Relaxed surfaces of IrNiGe2 (Pmc21)

Miller indices refer to the conventional cell with roughly a = 3.5 Å, b = 6.1 Å, c = 5.5 Å. A slab's termination, or an adsorbate's site, needn't be the most stable one. Unless it was free, the lattice is the bulk crystal's, which may come from another functional.

A (110) slab (12 Ge, 6 Ir and 6 Ni atoms), relaxed in RPBE:
24
Lattice="5.5288 0 0 0 7.0913 0 0 0 22.6514" pbc="T T F"
Ge 3.747 1.8 7.353
Ge 4.516 5.269 7.365
Ir 2.713 6.766 8.146
Ni 5.491 3.21 8.22
Ir 5.494 0.304 8.318
Ni 2.863 3.812 8.469
Ge 1.691 1.823 9.217
Ge 1.051 5.212 9.167
Ge 3.889 0.003 10.284
Ge 4.463 3.441 10.341
Ni 0.017 1.461 11.221
Ir 2.767 5.011 11.207
Ni 2.781 1.975 11.43
Ir 0.002 5.517 11.445
Ge 1.698 7.087 12.31
Ge 1.125 3.433 12.367
Ge 4.455 1.613 13.434
Ge 3.816 5.316 13.484
Ni 0.099 6.716 14.183
Ir 2.73 3.133 14.334
Ni 2.727 0.226 14.432
Ir 5.477 3.762 14.506
Ge 0.983 1.637 15.299
Ge 1.752 5.259 15.287

A (110) slab with H added as an adsorbate (12 Ge, 1 H, 6 Ir and 6 Ni atoms), relaxed in RPBE with the first 14 atoms held:
25
Lattice="5.5288 0 0 0 7.0913 0 0 0 22.6514" pbc="T T F"
Ge 3.747 1.8 6.103
Ge 4.516 5.269 6.115
Ir 2.713 6.766 6.896
Ni 5.491 3.21 6.97
Ir 5.494 0.304 7.068
Ni 2.863 3.812 7.219
Ge 1.051 5.212 7.917
Ge 1.691 1.823 7.967
Ge 3.889 0.003 9.034
Ge 4.463 3.441 9.091
Ni 0.017 1.461 9.971
Ir 2.767 5.011 9.957
Ni 2.781 1.975 10.18
Ir 0.002 5.517 10.195
Ge 1.116 3.438 11.121
Ge 1.694 7.09 11.061
Ge 4.425 1.65 12.152
Ge 3.838 5.328 12.213
Ni 0.078 6.764 12.918
Ni 2.744 0.233 13.177
Ir 2.748 3.207 13.201
Ir 5.504 3.759 13.375
Ge 1.007 1.621 14.04
Ge 1.715 5.342 14.082
H 4.043 3.473 14.393

A (110) slab with H added as an adsorbate (12 Ge, 1 H, 6 Ir and 6 Ni atoms), relaxed in RPBE with the first 14 atoms held:
25
Lattice="5.5288 0 0 0 7.0913 0 0 0 22.6514" pbc="T T F"
Ge 3.747 1.8 6.103
Ge 4.516 5.269 6.115
Ir 2.713 6.766 6.896
Ni 5.491 3.21 6.97
Ir 5.494 0.304 7.068
Ni 2.863 3.812 7.219
Ge 1.051 5.212 7.917
Ge 1.691 1.823 7.967
Ge 3.889 0.003 9.034
Ge 4.463 3.441 9.091
Ni 0.017 1.461 9.971
Ir 2.767 5.011 9.957
Ni 2.781 1.975 10.18
Ir 0.002 5.517 10.195
Ge 1.7 7.09 11.034
Ge 1.131 3.433 11.093
Ge 4.47 1.638 12.245
Ge 3.787 5.366 12.248
Ni 0.105 6.744 12.897
Ir 2.717 3.165 13.079
Ni 2.693 0.274 13.168
Ir 5.473 3.806 13.184
Ge 1.729 5.297 14.018
Ge 0.99 1.687 14.127
H 0.654 1.546 15.645
